Relaxed structures from a DFT study of Si on C's site at the double Shockley stacking fault (6,2) on (0001) in SiC (P63mc); 4H polytype

They can include metastable forms, forms that only their symmetry keeps from distorting, and reference structures, such as a clean host or a free molecule. Many lattices were held, and may come from another functional. Learned potentials proposed many of the starting structures, and made any amorphous part.

A periodic cell with the fault and a point defect at one site (143 C and 145 Si atoms), relaxed in r2SCAN:
288
Lattice="9.2277 -5.3276 0 0 10.6552 0 -1.538 0.8879 30.1994" pbc="T T T"
Si 4.614 -2.664 0.01
Si 7.69 -2.664 0.01
Si 0.001 -0.001 0.01
Si 3.076 -0.001 0.01
Si 6.152 -0.001 0.01
Si 1.538 2.663 0.01
Si 4.614 2.663 0.01
Si 7.69 2.663 0.01
Si 0 5.327 0.01
Si 3.076 5.327 0.01
Si 6.152 5.327 0.01
Si 1.538 7.991 0.01
C 4.615 -2.665 1.894
C 7.691 -2.665 1.894
C 0.001 -0.001 1.894
C 3.077 -0.001 1.893
C 6.153 -0.001 1.893
C 1.539 2.663 1.894
C 4.615 2.663 1.893
C 7.691 2.663 1.894
C 0.001 5.326 1.893
C 3.077 5.327 1.894
C 6.153 5.327 1.894
C 1.539 7.991 1.893
Si 7.691 -4.441 2.523
Si 3.077 -1.777 2.523
Si 6.153 -1.777 2.523
Si 1.539 0.887 2.523
Si 4.615 0.887 2.523
Si 7.691 0.887 2.523
Si 0.001 3.551 2.523
Si 3.077 3.551 2.523
Si 6.153 3.551 2.523
Si 1.539 6.215 2.523
Si 4.615 6.215 2.523
Si 0.001 8.878 2.523
C 7.691 -4.441 4.413
C 3.077 -1.777 4.412
C 6.153 -1.777 4.413
C 1.539 0.887 4.413
C 4.615 0.887 4.412
C 7.691 0.887 4.412
C 0.001 3.551 4.413
C 3.077 3.551 4.413
C 6.153 3.551 4.412
C 1.539 6.215 4.412
C 4.615 6.215 4.412
C 0.001 8.878 4.413
Si 4.615 -2.665 5.035
Si 7.691 -2.665 5.035
Si 0.001 -0.001 5.035
Si 3.077 -0.001 5.035
Si 6.153 0 5.034
Si 1.539 2.663 5.035
Si 4.615 2.663 5.034
Si 7.69 2.663 5.035
Si 0.001 5.327 5.035
Si 3.077 5.327 5.035
Si 6.152 5.326 5.035
Si 1.539 7.991 5.034
C 7.69 -2.664 6.918
C 0 -0.001 6.918
C 3.077 -0.001 6.918
C 6.153 0 6.917
C 1.538 2.664 6.918
C 4.614 2.663 6.917
C 7.689 2.663 6.917
C 0 5.329 6.918
C 3.075 5.328 6.918
C 6.151 5.326 6.918
C 1.539 7.991 6.917
C 4.614 7.99 6.917
Si 1.539 -0.889 7.547
Si 4.617 -0.89 7.546
Si 7.69 -0.887 7.547
Si 0 1.775 7.547
Si 3.077 1.775 7.547
Si 6.152 1.775 7.55
Si 1.538 4.44 7.547
Si 4.611 4.438 7.547
Si 7.689 4.439 7.547
Si 0 7.106 7.547
Si 3.076 7.103 7.55
Si 6.151 7.103 7.547
C 1.54 -0.889 9.437
C 4.62 -0.892 9.434
C 7.691 -0.887 9.436
C 0 1.775 9.437
C 3.077 1.774 9.436
C 6.152 1.775 9.442
C 1.537 4.441 9.437
C 4.608 4.436 9.435
C 7.688 4.439 9.437
C 0 7.11 9.435
C 3.076 7.103 9.442
C 6.151 7.101 9.436
Si 4.616 -2.666 10.065
Si 7.688 -2.663 10.057
Si 3.084 -0.005 10.052
Si 6.154 -0.001 10.065
Si 1.54 2.664 10.057
Si 4.613 2.662 10.065
Si 7.69 2.665 10.065
Si 0 5.336 10.053
Si 3.074 5.326 10.065
Si 6.144 5.322 10.053
Si 1.539 7.993 10.065
Si 0 10.653 10.057
C 7.689 -2.664 11.941
C 3.093 -0.01 11.929
C 1.54 2.664 11.941
C 0.001 5.346 11.929
C 6.135 5.317 11.929
C 0.001 10.653 11.941
C 6.156 -0.001 11.953
C 4.612 2.66 11.953
C 7.689 2.667 11.953
C 3.073 5.326 11.953
C 1.54 7.994 11.953
C 4.617 7.988 11.953
Si 1.562 0.874 12.539
Si 0 3.578 12.539
Si 7.667 6.201 12.539
Si 3.081 -1.778 12.578
Si 6.154 -1.778 12.58
Si 4.618 0.884 12.578
Si 7.692 0.892 12.578
Si 3.075 3.55 12.58
Si 6.148 3.549 12.579
Si 1.537 6.219 12.579
Si 4.611 6.211 12.579
Si 0.001 8.881 12.58
C 1.578 0.864 14.405
C 0.001 3.597 14.406
C 7.651 6.192 14.406
C 3.081 -1.779 14.469
C 6.153 -1.777 14.473
C 4.618 0.884 14.469
C 7.691 0.892 14.469
C 6.148 3.549 14.469
C 3.076 3.551 14.473
C 1.538 6.219 14.469
C 4.611 6.212 14.469
C 0.001 8.879 14.473
Si 0.001 1.775 14.838
Si 4.614 -0.888 15.103
Si 7.686 -0.883 15.097
Si 3.083 1.776 15.097
Si 6.153 1.775 15.1
Si 1.543 4.444 15.097
Si 4.615 4.439 15.103
Si 7.688 4.432 15.097
Si 0.001 7.102 15.103
Si 3.077 7.103 15.1
Si 6.146 7.104 15.097
Si 1.541 9.76 15.096
C 4.609 -0.885 16.995
C 7.652 -0.826 16.994
Si 0.001 1.775 16.988
C 3.15 1.777 16.994
C 6.153 1.775 16.991
C 4.62 4.442 16.995
C 7.655 4.374 16.994
C 1.577 4.502 16.994
C 0.001 7.096 16.995
C 3.077 7.103 16.992
C 6.079 7.104 16.994
C 1.574 9.702 16.994
Si 3.077 -0.001 17.627
Si 6.126 0.028 17.625
Si 7.678 2.625 17.625
Si 4.653 2.671 17.625
Si 0 5.327 17.627
Si 6.152 5.326 17.627
Si 3.103 5.356 17.625
Si 1.551 7.953 17.625
Si 4.576 7.999 17.625
Si 7.482 -2.544 17.714
Si 1.747 2.783 17.714
Si 0.001 10.413 17.714
C 4.606 -2.658 19.521
C 3.073 0.001 19.517
C 6.142 0.003 19.521
C 4.622 2.67 19.521
C 7.692 2.653 19.521
C 0 5.323 19.516
C 3.086 5.331 19.521
C 6.155 5.329 19.517
C 1.537 7.98 19.521
C 7.65 -2.642 19.582
C 1.578 2.686 19.583
C 0 10.609 19.583
Si 4.61 0.894 20.148
Si 7.686 0.88 20.148
Si 6.16 3.551 20.148
Si 1.542 6.208 20.148
Si 4.618 6.221 20.148
Si 3.069 8.879 20.148
Si 6.125 -1.761 20.185
Si 1.542 0.885 20.154
Si 0 3.555 20.154
Si 3.103 3.566 20.185
Si 7.686 6.213 20.154
Si 0 8.848 20.185
C 1.538 0.887 22.041
C 4.61 0.891 22.036
C 7.688 0.883 22.036
C -0.001 3.552 22.041
C 6.155 3.553 22.036
C 1.538 6.211 22.036
C 4.616 6.218 22.036
C 7.688 6.215 22.041
C 3.071 8.881 22.036
C 6.136 -1.768 22.059
C 3.09 3.56 22.059
C 0 8.862 22.059
Si 6.15 -3.549 22.672
Si 4.604 -0.883 22.677
Si 7.686 -0.889 22.672
Si -0.001 1.776 22.668
Si 3.076 1.779 22.672
Si 6.151 1.776 22.666
Si 1.54 4.439 22.672
Si 4.623 4.445 22.677
Si 7.691 4.437 22.672
Si -0.001 7.092 22.677
Si 3.075 7.103 22.666
Si 1.535 9.765 22.672
C 6.151 -3.551 24.562
C 4.608 -0.885 24.565
C 7.688 -0.888 24.561
C -0.001 1.776 24.559
C 3.075 1.777 24.561
C 6.151 1.776 24.558
C 1.538 4.439 24.562
C 4.618 4.442 24.565
C 7.69 4.439 24.561
C -0.001 7.098 24.565
C 3.075 7.103 24.559
C 1.537 9.767 24.562
Si 7.689 -4.44 25.183
Si 6.149 -1.775 25.183
Si 1.537 0.888 25.183
Si 4.612 0.89 25.185
Si 7.688 0.886 25.185
Si -0.001 3.551 25.183
Si 3.077 3.553 25.183
Si 6.153 3.552 25.185
Si 1.538 6.214 25.185
Si 4.614 6.217 25.185
Si 0 8.877 25.183
Si 3.074 8.879 25.185
C 7.69 -4.44 27.067
C 6.151 -1.776 27.067
C 1.538 0.888 27.067
C 4.614 0.888 27.068
C 7.689 0.887 27.068
C 0 3.551 27.067
C 3.076 3.552 27.067
C 6.152 3.551 27.068
C 1.538 6.215 27.068
C 4.614 6.216 27.068
C 0 8.878 27.067
C 3.075 8.879 27.068
Si 4.613 -2.664 27.698
Si 7.689 -2.664 27.697
Si 0 -0.001 27.697
Si 3.076 0 27.697
Si 6.151 0 27.698
Si 1.538 2.664 27.697
Si 4.614 2.664 27.698
Si 7.69 2.663 27.698
Si 0 5.327 27.697
Si 3.076 5.327 27.698
Si 6.152 5.327 27.697
Si 1.538 7.991 27.698
C 4.614 -2.664 29.587
C 7.69 -2.664 29.587
C 0 -0.001 29.587
C 3.076 -0.001 29.587
C 6.152 -0.001 29.587
C 1.538 2.663 29.587
C 4.614 2.663 29.587
C 7.69 2.663 29.587
C 0 5.327 29.587
C 3.076 5.327 29.587
C 6.152 5.327 29.587
C 1.538 7.991 29.587

A periodic cell with the fault and a point defect at one site (143 C and 145 Si atoms), relaxed in r2SCAN:
288
Lattice="9.2277 -5.3276 0 0 10.6552 0 -1.538 0.8879 30.1994" pbc="T T T"
Si 4.615 -2.665 0.005
Si 7.691 -2.665 0.006
Si 0.001 -0.001 0.006
Si 3.077 -0.001 0.006
Si 6.153 -0.001 0.005
Si 1.539 2.663 0.006
Si 4.615 2.663 0.006
Si 7.691 2.663 0.005
Si 0.001 5.327 0.005
Si 3.077 5.327 0.005
Si 6.153 5.327 0.005
Si 1.539 7.991 0.006
C 4.615 -2.664 1.889
C 7.691 -2.664 1.889
C 0.001 -0.001 1.89
C 3.077 -0.001 1.89
C 6.153 -0.001 1.889
C 1.539 2.663 1.89
C 4.615 2.663 1.889
C 7.691 2.663 1.889
C 0.001 5.327 1.889
C 3.077 5.327 1.889
C 6.153 5.327 1.889
C 1.539 7.991 1.889
Si 7.691 -4.44 2.519
Si 3.077 -1.777 2.519
Si 6.153 -1.776 2.519
Si 1.539 0.887 2.519
Si 4.615 0.887 2.519
Si 7.691 0.887 2.517
Si 0.001 3.551 2.519
Si 3.077 3.551 2.519
Si 6.153 3.551 2.518
Si 1.539 6.215 2.518
Si 4.615 6.215 2.517
Si 0.001 8.878 2.519
C 7.69 -4.439 4.409
C 3.076 -1.777 4.409
C 6.152 -1.776 4.408
C 1.538 0.888 4.409
C 4.615 0.888 4.409
C 7.69 0.888 4.405
C 0 3.552 4.409
C 3.077 3.552 4.409
C 6.153 3.552 4.408
C 1.538 6.215 4.408
C 4.614 6.216 4.405
C 0 8.879 4.409
Si 7.689 -2.663 5.031
Si 0 0 5.031
Si 3.077 0 5.031
Si 6.154 0.001 5.029
Si 1.538 2.664 5.031
Si 4.615 2.664 5.031
Si 7.69 2.662 5.03
Si -0.001 5.329 5.029
Si 3.078 5.329 5.03
Si 6.15 5.328 5.029
Si 1.538 7.99 5.031
Si 4.614 7.99 5.03
C 7.688 -2.662 6.915
C 3.078 -0.001 6.914
C 6.155 0.001 6.912
C 1.537 2.667 6.914
C 4.615 2.665 6.915
C 7.688 2.661 6.912
C -0.003 5.331 6.912
C 3.078 5.331 6.912
C 6.148 5.329 6.912
C 1.537 7.99 6.915
C 4.615 7.989 6.912
C -0.003 10.654 6.914
Si 6.152 -3.553 7.548
Si 4.621 -0.892 7.536
Si 7.691 -0.887 7.547
Si -0.003 1.778 7.541
Si 3.077 1.778 7.541
Si 6.151 1.775 7.548
Si 1.537 4.449 7.536
Si 4.612 4.44 7.548
Si 7.681 4.436 7.536
Si -0.001 7.105 7.547
Si 3.076 7.105 7.548
Si 1.537 9.765 7.541
C 4.631 -0.898 9.418
C 7.693 -0.888 9.441
C -0.002 1.777 9.43
C 3.077 1.777 9.43
C 6.149 1.773 9.441
C 4.609 4.44 9.441
C 7.672 4.43 9.418
C 1.537 4.461 9.418
C -0.002 7.108 9.441
C 3.077 7.108 9.441
C 6.154 7.101 9.441
C 1.537 9.766 9.43
Si 3.099 -0.013 10.025
Si 1.537 2.692 10.025
Si -0.024 10.642 10.025
Si 4.618 -2.665 10.065
Si 7.691 -2.664 10.066
Si 6.155 -0.003 10.065
Si 4.612 2.663 10.066
Si 7.684 2.663 10.065
Si 0 5.333 10.065
Si 3.074 5.333 10.065
Si 6.148 5.325 10.065
Si 1.537 7.994 10.066
C 3.115 -0.022 11.892
C 1.537 2.71 11.892
C -0.04 10.633 11.892
C 4.618 -2.665 11.955
C 7.689 -2.663 11.958
C 6.155 -0.002 11.955
C 4.613 2.664 11.958
C 7.685 2.663 11.955
C 0 5.333 11.955
C 3.075 5.333 11.955
C 6.147 5.325 11.955
C 1.537 7.992 11.958
Si 1.538 0.888 12.325
Si 6.151 -1.775 12.589
Si 4.62 0.89 12.582
Si 7.689 0.888 12.586
Si -0.005 3.558 12.583
Si 3.08 3.558 12.583
Si 6.152 3.553 12.589
Si 1.537 6.215 12.589
Si 4.613 6.216 12.586
Si 7.682 6.217 12.583
Si -0.003 8.873 12.583
Si 3.078 8.873 12.582
C 6.146 -1.772 14.481
Si 1.537 0.888 14.475
C 4.687 0.89 14.48
C 7.689 0.888 14.477
C -0.038 3.615 14.48
C 3.114 3.615 14.48
C 6.158 3.555 14.481
C 1.538 6.209 14.481
C 4.614 6.216 14.477
C 7.616 6.217 14.48
C -0.036 8.815 14.48
C 3.111 8.816 14.48
Si 4.614 -0.888 15.113
Si 7.663 -0.859 15.111
Si 6.19 1.784 15.11
Si 1.538 4.44 15.113
Si 7.69 4.44 15.113
Si 4.64 4.469 15.111
Si -0.012 7.066 15.111
Si 3.088 7.066 15.111
Si 6.113 7.112 15.111
Si -0.209 1.897 15.2
Si 3.284 1.897 15.2
Si 1.538 9.526 15.2
C 6.144 -3.545 17.007
C 4.611 -0.886 17.002
C 7.68 -0.884 17.007
C 6.161 1.782 17.006
C 1.539 4.435 17.002
C 4.625 4.443 17.007
C 7.694 4.441 17.002
C 0.002 7.092 17.007
C 3.075 7.092 17.006
C -0.04 1.799 17.069
C 3.116 1.798 17.068
C 1.539 9.721 17.069
Si 3.08 -0.002 17.641
Si 6.148 0.006 17.634
Si 1.538 2.668 17.641
Si 7.698 2.664 17.634
Si -0.003 5.32 17.634
Si 3.08 5.32 17.634
Si 6.157 5.334 17.634
Si 4.606 7.992 17.634
Si -0.003 10.653 17.641
Si 7.663 -2.649 17.671
Si 4.641 2.679 17.671
Si 1.539 7.96 17.671
C 4.611 -2.663 19.523
C 7.675 -2.656 19.547
C 0 -0.001 19.528
C 3.078 -0.001 19.528
C 6.149 0.002 19.523
C 1.539 2.664 19.528
C 4.63 2.672 19.546
C 7.695 2.665 19.523
C 0 5.323 19.522
C 3.078 5.323 19.522
C 6.156 5.33 19.522
C 1.539 7.973 19.547
Si 7.691 0.887 20.147
Si 4.615 6.215 20.147
Si 7.69 -4.438 20.154
Si 6.142 -1.771 20.159
Si 1.539 0.887 20.15
Si 4.616 0.89 20.154
Si -0.002 3.551 20.154
Si 3.079 3.551 20.154
Si 6.162 3.557 20.159
Si 1.539 6.204 20.159
Si 0.003 8.877 20.154
Si 3.075 8.877 20.154
C 7.69 -4.44 22.038
C 3.076 -1.777 22.038
C 6.147 -1.773 22.041
C 1.538 0.887 22.036
C 4.615 0.888 22.038
C 7.69 0.888 22.033
C 0 3.551 22.038
C 3.077 3.551 22.038
C 6.158 3.554 22.041
C 1.538 6.209 22.041
C 4.614 6.215 22.033
C 0.001 8.878 22.038
Si 6.151 -3.551 22.666
Si 1.538 -0.888 22.667
Si 4.612 -0.887 22.67
Si 7.689 -0.888 22.666
Si 0 1.775 22.666
Si 3.076 1.775 22.666
Si 6.153 1.776 22.666
Si 1.538 4.436 22.67
Si 4.616 4.44 22.666
Si 7.693 4.441 22.67
Si 0.001 7.102 22.666
Si 3.076 7.102 22.666
C 6.152 -3.552 24.556
C 1.539 -0.889 24.557
C 4.613 -0.888 24.559
C 7.69 -0.888 24.556
C 0.001 1.775 24.556
C 3.077 1.775 24.557
C 6.153 1.775 24.556
C 1.539 4.438 24.559
C 4.615 4.439 24.556
C 7.692 4.44 24.559
C 0.001 7.102 24.556
C 3.077 7.103 24.556
Si 7.691 -4.44 25.18
Si 3.076 -1.777 25.18
Si 6.152 -1.776 25.179
Si 1.539 0.887 25.179
Si 4.615 0.888 25.18
Si 7.691 0.887 25.179
Si 0.001 3.551 25.18
Si 3.077 3.551 25.18
Si 6.153 3.551 25.179
Si 1.539 6.214 25.179
Si 4.615 6.215 25.179
Si 0.001 8.878 25.18
C 7.691 -4.44 27.063
C 3.077 -1.777 27.063
C 6.153 -1.777 27.063
C 1.539 0.887 27.063
C 4.615 0.887 27.063
C 7.691 0.887 27.063
C 0.001 3.551 27.063
C 3.077 3.551 27.063
C 6.153 3.551 27.063
C 1.539 6.215 27.063
C 4.615 6.215 27.063
C 0.001 8.878 27.063
Si 4.615 -2.665 27.693
Si 7.691 -2.665 27.693
Si 0.001 -0.001 27.693
Si 3.077 -0.001 27.692
Si 6.153 -0.001 27.693
Si 1.539 2.663 27.693
Si 4.615 2.663 27.693
Si 7.691 2.663 27.693
Si 0.001 5.327 27.692
Si 3.077 5.327 27.693
Si 6.153 5.327 27.692
Si 1.539 7.99 27.693
C 4.615 -2.665 29.582
C 7.691 -2.665 29.583
C 0.001 -0.001 29.583
C 3.077 -0.001 29.582
C 6.153 -0.001 29.582
C 1.539 2.663 29.583
C 4.615 2.663 29.583
C 7.691 2.663 29.582
C 0.001 5.327 29.582
C 3.077 5.327 29.582
C 6.153 5.327 29.582
C 1.539 7.99 29.583

A periodic cell with the fault and a point defect at one site (143 C and 145 Si atoms), relaxed in r2SCAN:
288
Lattice="9.2277 -5.3276 0 0 10.6552 0 -1.538 0.8879 30.1994" pbc="T T T"
Si 4.614 -2.664 0.016
Si 7.69 -2.664 0.016
Si 0 0 0.015
Si 3.076 0 0.014
Si 6.152 0 0.015
Si 1.538 2.663 0.014
Si 4.614 2.663 0.014
Si 7.69 2.663 0.016
Si 0 5.327 0.016
Si 3.076 5.327 0.015
Si 6.152 5.327 0.016
Si 1.538 7.991 0.016
C 4.614 -2.664 1.899
C 7.691 -2.665 1.899
C 0.001 -0.001 1.898
C 3.077 -0.001 1.898
C 6.152 -0.001 1.898
C 1.539 2.663 1.898
C 4.614 2.663 1.898
C 7.69 2.663 1.899
C 0.001 5.327 1.899
C 3.077 5.327 1.898
C 6.152 5.327 1.899
C 1.539 7.991 1.899
Si 7.69 -4.441 2.528
Si 3.077 -1.776 2.528
Si 6.153 -1.777 2.528
Si 1.539 0.887 2.528
Si 4.615 0.887 2.528
Si 7.691 0.887 2.528
Si 0.001 3.551 2.528
Si 3.077 3.551 2.528
Si 6.152 3.551 2.528
Si 1.539 6.215 2.528
Si 4.615 6.215 2.528
Si 0.001 8.879 2.528
C 7.691 -4.441 4.417
C 3.077 -1.777 4.417
C 6.153 -1.777 4.418
C 1.539 0.887 4.417
C 4.615 0.887 4.417
C 7.691 0.887 4.417
C 0.001 3.551 4.417
C 3.077 3.551 4.417
C 6.153 3.551 4.417
C 1.539 6.215 4.417
C 4.615 6.215 4.418
C 0.001 8.878 4.417
Si 4.615 -2.665 5.04
Si 7.691 -2.665 5.04
Si 0.001 -0.001 5.039
Si 3.077 -0.001 5.04
Si 6.153 -0.001 5.04
Si 1.539 2.663 5.04
Si 4.615 2.663 5.039
Si 7.691 2.663 5.04
Si 0.001 5.327 5.039
Si 3.077 5.327 5.04
Si 6.153 5.326 5.04
Si 1.539 7.991 5.04
C 4.614 -2.665 6.923
C 7.69 -2.665 6.923
C 0 -0.001 6.923
C 3.077 -0.001 6.923
C 6.152 -0.001 6.923
C 1.538 2.663 6.923
C 4.615 2.663 6.923
C 7.69 2.663 6.923
C 0.001 5.327 6.923
C 3.076 5.327 6.923
C 6.152 5.327 6.923
C 1.538 7.991 6.923
Si 6.152 -3.553 7.553
Si 1.538 -0.888 7.552
Si 4.615 -0.889 7.553
Si 7.691 -0.889 7.552
Si 0 1.775 7.552
Si 3.077 1.775 7.552
Si 6.153 1.775 7.553
Si 1.538 4.439 7.552
Si 4.614 4.439 7.552
Si 7.69 4.439 7.553
Si 0 7.103 7.553
Si 3.076 7.103 7.553
C 1.539 -0.887 9.44
C 4.616 -0.889 9.443
C 7.692 -0.89 9.44
C 0 1.775 9.442
C 3.077 1.775 9.442
C 6.153 1.775 9.443
C 1.539 4.439 9.442
C 4.613 4.438 9.44
C 7.689 4.439 9.443
C 0.001 7.104 9.443
C 3.076 7.104 9.443
C 6.152 7.102 9.443
Si 4.615 -2.665 10.068
Si 7.69 -2.665 10.065
Si 0 -0.001 10.064
Si 3.077 -0.001 10.064
Si 6.156 -0.002 10.064
Si 1.539 2.663 10.064
Si 4.615 2.663 10.064
Si 7.691 2.663 10.068
Si 0.001 5.328 10.064
Si 3.077 5.328 10.064
Si 6.15 5.325 10.064
Si 1.539 7.994 10.064
C 7.69 -2.666 11.949
C 3.079 -0.001 11.949
C 6.159 -0.004 11.947
C 1.539 2.663 11.949
C 4.616 2.662 11.949
C 0.002 5.329 11.949
C 3.076 5.329 11.949
C 6.147 5.323 11.947
C 1.539 7.998 11.947
C -0.001 10.654 11.949
C 4.615 -2.665 11.955
C 7.691 2.663 11.955
Si 3.077 -1.774 12.58
Si 6.155 -1.778 12.579
Si 1.539 0.885 12.571
Si 4.623 0.883 12.566
Si 7.693 0.886 12.579
Si 6.151 3.55 12.579
Si 0 3.552 12.571
Si 3.078 3.552 12.571
Si 1.539 6.224 12.567
Si 4.613 6.214 12.58
Si 7.683 6.21 12.567
Si 0.001 8.881 12.579
C 4.632 0.878 14.443
C 1.539 6.234 14.444
C 7.674 6.205 14.444
C 3.079 -1.773 14.468
C 6.156 -1.779 14.468
C 1.539 0.885 14.456
C 7.695 0.886 14.468
C 6.15 3.548 14.468
C 0 3.552 14.456
C 3.079 3.552 14.456
C 4.611 6.214 14.469
C 0 8.882 14.468
Si 1.539 -0.887 15.095
Si 4.62 -0.89 15.093
Si 7.693 -0.89 15.095
Si -0.022 1.761 15.053
Si 3.101 1.762 15.053
Si 6.156 1.772 15.093
Si 4.613 4.438 15.095
Si 7.686 4.438 15.093
Si 1.539 4.466 15.054
Si 0.002 7.107 15.093
Si 3.076 7.107 15.093
Si 6.15 7.1 15.093
C -0.039 1.752 16.92
C 3.117 1.752 16.92
C 1.539 4.485 16.92
C 1.539 -0.888 16.987
C 4.619 -0.89 16.984
C 7.691 -0.889 16.987
C 6.157 1.772 16.984
C 4.614 4.439 16.987
C 7.686 4.437 16.984
C 0.002 7.108 16.984
C 3.076 7.108 16.984
C 6.149 7.1 16.984
Si 1.539 2.663 17.352
Si 4.614 -2.664 17.614
Si 7.683 -2.663 17.611
Si 3.079 -0.007 17.611
Si 6.152 0 17.618
Si 4.622 2.664 17.611
Si 7.691 2.663 17.614
Si -0.004 5.333 17.611
Si 3.081 5.333 17.611
Si 6.153 5.327 17.618
Si 1.538 7.991 17.618
Si -0.002 10.648 17.611
C 4.614 -2.664 19.506
C 7.616 -2.663 19.509
C 3.112 -0.064 19.509
C 6.146 0.003 19.509
Si 1.538 2.664 19.502
C 4.688 2.665 19.509
C 7.69 2.664 19.505
C 6.157 5.331 19.51
C -0.038 5.391 19.509
C 3.113 5.391 19.509
C 1.538 7.985 19.51
C -0.036 10.591 19.509
Si 7.689 -4.44 20.142
Si 6.113 -1.767 20.139
Si 4.614 0.888 20.142
Si 7.663 0.918 20.139
Si 6.191 3.56 20.139
Si 1.537 6.216 20.142
Si 4.64 6.245 20.139
Si -0.012 8.842 20.139
Si 3.088 8.842 20.139
Si 1.538 0.647 20.226
Si -0.209 3.672 20.226
Si 3.284 3.672 20.226
C 7.691 -4.438 22.031
C 6.142 -1.769 22.034
C 4.61 0.89 22.031
C 7.679 0.892 22.034
C 6.159 3.559 22.034
C 1.537 6.213 22.031
C 4.623 6.22 22.034
C 0.001 8.869 22.034
C 3.073 8.869 22.034
C 1.537 0.843 22.094
C -0.04 3.575 22.094
C 3.114 3.575 22.093
Si 6.154 -3.544 22.667
Si 4.605 -0.888 22.667
Si 7.662 -0.872 22.703
Si -0.005 1.774 22.671
Si 3.078 1.774 22.67
Si 6.148 1.784 22.667
Si 1.537 4.444 22.671
Si 7.697 4.439 22.667
Si 4.64 4.455 22.703
Si -0.006 7.097 22.667
Si 3.079 7.098 22.667
Si 1.537 9.737 22.703
C 6.154 -3.547 24.561
C 4.608 -0.887 24.561
C 7.674 -0.879 24.583
C -0.001 1.776 24.562
C 3.075 1.776 24.562
C 6.148 1.78 24.561
C 1.537 4.44 24.562
C 4.627 4.448 24.583
C 7.694 4.44 24.561
C -0.003 7.099 24.561
C 3.077 7.099 24.561
C 1.537 9.751 24.583
Si 7.691 -4.439 25.185
Si 6.144 -1.774 25.193
Si 1.537 0.884 25.185
Si 4.611 0.889 25.185
Si 7.684 0.893 25.193
Si -0.004 3.554 25.185
Si 3.078 3.554 25.185
Si 6.158 3.554 25.193
Si 1.537 6.214 25.185
Si 4.618 6.22 25.193
Si -0.002 8.873 25.193
Si 3.077 8.873 25.193
C 7.69 -4.44 27.07
C 6.148 -1.777 27.075
C 1.538 0.887 27.07
C 4.614 0.888 27.07
C 7.688 0.891 27.075
C -0.001 3.552 27.07
C 3.076 3.552 27.07
C 6.155 3.551 27.075
C 1.538 6.215 27.07
C 4.615 6.218 27.075
C -0.002 8.877 27.075
C 3.078 8.877 27.075
Si 4.614 -2.664 27.708
Si 7.689 -2.664 27.701
Si 0 -0.001 27.701
Si 3.076 -0.001 27.701
Si 6.151 0 27.703
Si 1.538 2.664 27.699
Si 4.614 2.664 27.701
Si 7.69 2.664 27.708
Si -0.001 5.328 27.701
Si 3.076 5.328 27.701
Si 6.153 5.328 27.703
Si 1.538 7.99 27.703
C 4.614 -2.664 29.595
C 7.69 -2.664 29.591
C 0 -0.001 29.591
C 3.076 0 29.591
C 6.152 0 29.592
C 1.538 2.663 29.59
C 4.614 2.663 29.591
C 7.69 2.663 29.595
C 0 5.327 29.591
C 3.076 5.327 29.591
C 6.152 5.327 29.592
C 1.538 7.991 29.592
